Relaxed surfaces of MgAl2B28 (P1)

Miller indices refer to the conventional cell with roughly a = 7.2 Å, b = 7.2 Å, c = 10.9 Å, alpha = 101.4°, beta = 102.5°, gamma = 111.4°. A slab's termination, or an adsorbate's site, needn't be the most stable one. Unless it was free, the lattice is the bulk crystal's, which may come from another functional.

A (-111) slab (8 Al, 112 B and 4 Mg atoms), relaxed in r2SCAN with the first 42 atoms held:
124
Lattice="8.0707 0 0 0.0172 11.6968 0 0 0 23.7724" pbc="T T F"
B 5.967 0.161 10.446
B 3.9 3.098 10.425
B 5.997 6.032 10.405
B 3.867 8.965 10.438
B 2.706 0.16 10.581
B 7.195 3.115 10.576
B 2.684 6.002 10.566
B 7.153 8.967 10.581
Al 5.026 4.551 11.446
Al 5.208 7.665 11.417
Al 2.122 8.136 11.418
Mg 8.081 11.655 11.437
Al 4.788 1.474 11.458
Mg 1.67 3.301 11.473
B 2.702 0.16 12.301
B 7.19 3.119 12.299
B 2.68 6.007 12.308
B 7.151 8.965 12.3
B 5.969 0.157 12.449
B 3.871 8.961 12.43
B 3.89 3.102 12.46
B 5.992 6.041 12.46
B 4.33 0.149 13.143
B 5.572 3.106 13.132
B 4.309 6.023 13.113
B 5.529 8.972 13.139
B 3.267 1.623 13.208
B 6.588 1.642 13.18
B 3.278 4.563 13.2
B 6.607 4.577 13.18
B 3.302 7.471 13.211
B 6.604 7.493 13.201
B 3.307 10.409 13.179
B 6.569 10.416 13.182
B 1.592 1.108 13.348
B 0.215 8.056 13.332
B 0.192 2.178 13.364
B 0.203 4.027 13.374
B 1.59 5.091 13.37
B 1.599 6.937 13.367
B 0.211 9.874 13.353
B 1.611 10.955 13.363
B 3.121 0.178 7.452
B 6.748 3.094 7.455
B 3.134 6.021 7.453
B 6.767 8.954 7.456
B 1.9 3.101 7.643
B 7.975 6.024 7.647
B 7.962 0.179 7.652
B 1.919 8.957 7.657
B 1.531 0.187 7.947
B 0.264 3.099 7.941
B 1.54 6.015 7.939
B 2.572 1.639 8.046
B 2.577 4.564 8.05
B 7.303 4.559 8.046
B 2.585 7.482 8.041
B 0.284 8.96 7.964
B 7.294 1.641 8.06
B 7.331 7.496 8.06
B 2.585 10.421 8.059
B 7.303 10.412 8.052
B 4.3 6.944 8.243
B 5.62 8.013 8.244
B 5.607 9.894 8.244
B 4.272 1.109 8.252
B 5.602 2.16 8.261
B 5.607 4.035 8.255
B 4.286 5.09 8.254
B 4.281 10.938 8.253
B 1.61 1.111 9.516
B 0.203 2.175 9.506
B 0.204 4.032 9.498
B 1.595 5.09 9.501
B 1.606 6.932 9.497
B 0.215 8.059 9.548
B 0.199 9.895 9.509
B 1.613 10.959 9.505
B 3.291 1.622 9.696
B 6.586 1.636 9.738
B 3.3 4.557 9.7
B 6.598 4.57 9.707
B 3.322 7.466 9.672
B 6.606 7.493 9.691
B 3.306 10.41 9.719
B 6.559 10.424 9.722
B 4.337 0.142 9.78
B 5.572 3.097 9.779
B 4.321 6.022 9.79
B 5.53 8.985 9.752
B 5.665 4.044 14.643
B 4.228 5.111 14.641
B 4.238 6.964 14.64
B 5.629 8.028 14.641
B 5.601 9.877 14.639
B 4.231 1.096 14.663
B 5.652 2.163 14.661
B 4.261 10.936 14.657
B 7.352 4.562 14.825
B 2.571 7.517 14.815
B 2.581 10.393 14.792
B 7.293 10.376 14.79
B 1.525 0.184 14.9
B 2.514 1.633 14.883
B 7.311 1.632 14.901
B 0.277 3.073 14.89
B 2.554 4.581 14.855
B 1.54 6.011 14.886
B 7.35 7.494 14.854
B 0.264 8.943 14.911
B 7.978 0.137 15.444
B 1.869 3.153 15.541
B 8.048 6.031 15.606
B 1.846 8.959 15.552
B 3.153 0.172 15.687
B 6.732 3.116 15.741
B 3.161 6.057 15.718
B 6.702 8.943 15.651
Mg 5.856 6.118 16.144
Mg 3.998 3.005 16.155
Al 0.345 4.067 16.819
Al 1.594 7.145 16.763
Al 1.918 10.752 16.862
Al 7.424 10.324 16.98

A (-111) slab (8 Al, 112 B and 4 Mg atoms), relaxed in r2SCAN with the first 62 atoms held:
124
Lattice="8.0707 0 0 0.0172 11.6968 0 0 0 24.5791" pbc="T T F"
B 1.608 1.108 10.382
B 0.21 2.179 10.373
B 0.219 4.015 10.374
B 1.598 5.087 10.373
B 1.595 6.932 10.377
B 0.211 8.059 10.415
B 0.204 9.888 10.383
B 1.614 10.956 10.376
B 3.284 1.624 10.542
B 3.298 4.559 10.542
B 6.609 4.568 10.55
B 3.297 7.464 10.517
B 6.608 7.494 10.525
B 4.329 0.141 10.617
B 6.597 1.635 10.574
B 5.573 3.089 10.614
B 4.319 6.027 10.614
B 5.538 8.986 10.591
B 3.292 10.411 10.557
B 6.574 10.423 10.568
B 5.967 0.161 11.308
B 3.9 3.098 11.287
B 5.997 6.032 11.268
B 3.867 8.965 11.301
B 2.706 0.16 11.443
B 7.195 3.115 11.438
B 2.684 6.002 11.428
B 7.153 8.967 11.443
Al 4.788 1.474 12.321
Mg 1.67 3.301 12.335
Al 5.026 4.551 12.308
Al 5.208 7.665 12.279
Al 2.122 8.136 12.28
Mg 8.081 11.655 12.299
B 2.702 0.16 13.163
B 7.19 3.119 13.162
B 2.68 6.007 13.171
B 7.151 8.965 13.162
B 5.969 0.157 13.311
B 3.89 3.102 13.322
B 5.992 6.041 13.322
B 3.871 8.961 13.292
B 4.33 0.149 14.005
B 6.588 1.642 14.042
B 5.572 3.106 13.994
B 6.607 4.577 14.043
B 4.309 6.023 13.975
B 5.529 8.972 14.001
B 3.307 10.409 14.041
B 6.569 10.416 14.044
B 3.267 1.623 14.07
B 3.278 4.563 14.062
B 3.302 7.471 14.074
B 6.604 7.493 14.064
B 1.592 1.108 14.21
B 0.192 2.178 14.227
B 0.203 4.027 14.236
B 1.59 5.091 14.232
B 1.599 6.937 14.229
B 0.215 8.056 14.194
B 0.211 9.874 14.215
B 1.611 10.955 14.225
Mg 2.986 10.18 6.579
Al 0.2 9.883 6.937
Al 0.043 1.904 6.962
Mg 5.726 0.113 7.556
B 6.731 8.947 8.04
B 3.213 0.181 8.053
B 6.714 3.099 8.05
B 7.992 0.152 8.182
B 3.114 6.011 8.319
B 1.882 8.997 8.279
B 1.897 3.054 8.455
B 7.949 6.021 8.504
B 1.548 0.185 8.798
B 0.224 3.108 8.82
B 1.519 6.012 8.807
B 2.595 1.603 8.861
B 2.546 4.543 8.923
B 7.285 4.535 8.887
B 2.538 7.506 8.853
B 7.303 7.508 8.889
B 0.272 8.944 8.88
B 2.565 10.441 8.926
B 7.305 1.618 8.966
B 7.32 10.409 8.95
B 4.245 1.1 9.132
B 5.623 2.167 9.096
B 5.62 4.017 9.088
B 4.276 5.068 9.093
B 4.28 6.968 9.07
B 5.631 8.028 9.076
B 5.631 9.866 9.088
B 4.246 10.934 9.143
B 4.251 1.099 15.518
B 5.598 2.15 15.516
B 5.608 4.053 15.5
B 4.274 5.102 15.503
B 4.281 6.972 15.507
B 5.615 8.024 15.494
B 5.593 9.875 15.491
B 4.271 10.96 15.511
B 7.293 10.368 15.641
B 1.517 0.207 15.704
B 2.566 1.629 15.716
B 7.314 1.619 15.732
B 2.564 4.578 15.704
B 7.302 4.56 15.703
B 2.549 7.516 15.677
B 7.294 7.5 15.707
B 2.597 10.456 15.66
B 0.261 3.092 15.804
B 1.521 6.031 15.796
B 0.216 8.941 15.815
B 1.897 3.105 16.102
B 7.957 6.032 16.101
B 1.873 9 16.119
B 7.954 0.132 16.308
B 6.744 3.101 16.297
B 3.113 6.048 16.283
B 3.152 0.192 16.523
B 6.688 8.932 16.506
Al 1.649 11.081 17.662
Al 7.152 10.443 17.822

A (101) slab (12 Al, 168 B and 6 Mg atoms), relaxed in r2SCAN with the first 91 atoms held:
186
Lattice="7.1597 0 0 0.4505 14.2988 0 0 0 29.586" pbc="T T F"
Al 5.049 2.215 11.34
B 4.698 0.001 11.495
B 0.092 2.476 11.485
B 4.911 7.167 11.48
B 7.453 9.615 11.489
B 1.872 2.711 11.625
B 4.614 5.389 11.631
B 2.082 9.845 11.627
B 4.869 12.52 11.625
B 0.418 5.508 11.879
B 1.853 6.906 11.88
Mg 4.57 10.011 11.899
B 0.629 12.657 11.917
B 2.11 14.08 11.911
Al 7.085 7.439 12.252
Al 6.981 0.224 12.77
Mg 2.407 4.912 12.948
B 4.971 0.843 13.035
B 6.397 2.233 13.035
B 5.194 7.951 13.042
B 6.663 9.36 13.044
B 2.213 2.346 13.322
B 4.977 5.025 13.323
B 2.432 9.491 13.303
B 5.209 12.172 13.302
B 6.796 5.266 13.445
B 2.133 7.673 13.444
B 1.94 0.56 13.453
B 7.009 12.397 13.451
B 3.524 1.259 13.876
B 6.015 3.694 13.867
B 3.721 8.407 13.866
B 6.261 10.844 13.873
B 0.68 1.765 14.033
B 5.659 6.507 14.034
B 0.933 8.853 14.019
B 5.843 13.689 14.017
B 3.232 2.822 14.702
B 4.468 4.018 14.704
B 3.434 9.984 14.684
B 4.689 11.193 14.681
B 1.466 3.138 14.818
B 4.224 5.794 14.827
B 1.686 10.267 14.802
B 4.45 12.949 14.794
B 0.229 4.391 14.862
B 3.004 7.064 14.872
Al 5.971 8.607 14.882
B 0.473 11.567 14.895
B 3.182 14.201 14.894
B 0.986 0.226 14.966
B 7.164 6.152 14.994
B 1.246 7.348 14.993
B 7.363 13.328 14.964
B 3.549 1.286 15.65
B 5.984 3.642 15.641
B 3.769 8.485 15.653
B 6.186 10.82 15.661
B 0.693 1.785 15.805
B 5.607 6.492 15.832
B 0.959 8.92 15.825
B 5.809 13.664 15.797
Al 2.889 11.826 16.079
B 2.301 2.479 16.219
B 4.843 4.927 16.228
B 2.539 9.611 16.234
B 5.092 12.087 16.224
B 2.004 0.701 16.37
B 6.632 5.157 16.366
B 2.259 7.832 16.364
B 6.872 12.322 16.364
B 4.968 0.82 16.618
B 6.403 2.218 16.619
Mg 1.96 5.323 16.638
B 5.179 7.969 16.656
B 6.66 9.392 16.65
Al 4.475 2.751 16.991
Al 4.822 9.835 17.509
Mg 6.956 0.224 17.687
B 2.585 3.263 17.781
B 4.053 4.672 17.783
B 2.812 10.453 17.774
B 4.237 11.844 17.774
B 6.982 4.803 18.042
B 2.599 7.484 18.041
B 2.367 0.337 18.062
B 7.214 11.957 18.061
B 4.186 0.579 18.184
B 6.683 2.985 18.183
B 4.399 7.709 18.19
B 6.941 10.171 18.192
Mg 6.608 0.634 7.525
Al 2.467 4.855 7.83
B 0.772 12.822 8.459
B 1.947 13.97 8.451
B 0.23 2.584 8.644
B 0.545 5.654 8.645
B 1.712 6.743 8.632
B 5.083 14.221 8.573
B 4.463 5.25 8.73
B 1.911 2.85 8.755
B 0.497 9.704 8.773
B 2.094 9.902 8.839
B 4.782 6.887 8.854
B 4.813 12.606 8.876
B 1.274 1.253 9.103
B 6.095 5.885 9.093
B 1.45 8.362 9.139
B 6.383 13.125 9.122
B 3.527 13.643 9.109
B 1.081 11.223 9.155
B 0.848 4.092 9.284
B 3.251 6.416 9.293
B 5.616 0.388 9.989
B 6.864 1.582 9.99
B 5.836 7.509 9.986
B 7.039 8.694 9.989
B 3.855 0.682 10.051
B 2.641 1.967 10.142
B 6.6 3.338 10.074
B 5.319 4.553 10.15
B 4.057 7.835 10.106
B 2.854 9.059 10.131
B 6.808 10.493 10.084
B 5.636 11.755 10.128
B 2.621 10.853 10.206
B 3.851 12.057 10.205
B 2.362 3.719 10.254
B 3.582 4.886 10.267
Al 1.684 13.059 10.255
B 1.201 1.199 10.927
B 6.158 5.945 10.914
B 1.432 8.324 10.929
B 6.401 13.176 10.935
B 0.801 4.055 11.077
B 3.301 6.468 11.091
B 1.037 11.156 11.112
B 3.596 13.642 11.096
B 1.082 3.699 18.59
B 3.669 6.193 18.606
B 1.361 10.869 18.599
B 3.855 13.302 18.578
B 3.217 8.991 18.748
B 3.043 1.838 18.79
B 5.467 4.174 18.786
B 5.682 11.387 18.752
Al 3.044 4.271 19.446
B 0.821 5.311 19.443
B 2.071 6.513 19.448
B 1.069 12.444 19.421
B 2.288 13.628 19.415
B 1.601 1.1 19.578
B 0.388 2.325 19.584
B 6.231 5.608 19.569
B 5.062 6.86 19.596
B 1.801 8.259 19.552
B 4.782 8.627 19.646
B 0.609 9.484 19.585
B 5.999 9.815 19.646
B 6.472 12.762 19.558
B 5.265 13.988 19.565
B 4.564 1.475 19.71
B 5.775 2.638 19.711
B 1.176 3.752 20.449
B 1.381 10.894 20.392
B 3.812 13.228 20.369
B 3.63 6.147 20.458
B 3.176 8.948 20.538
B 5.724 11.413 20.533
B 2.959 1.805 20.647
B 5.488 4.278 20.642
B 3.906 0.433 20.823
B 6.818 3.271 20.834
B 7.327 12.021 20.923
B 2.25 0.181 20.951
B 7.112 4.927 21.003
B 2.499 7.391 20.977
B 4.242 7.652 20.976
B 7.009 10.338 20.967
B 2.945 10.576 21.016
B 4.106 11.681 21.01
B 2.709 3.418 21.246
B 3.892 4.581 21.249
Al 2.17 12.495 21.758
Al 1.697 5.697 21.918
Mg 4.923 9.701 22.055
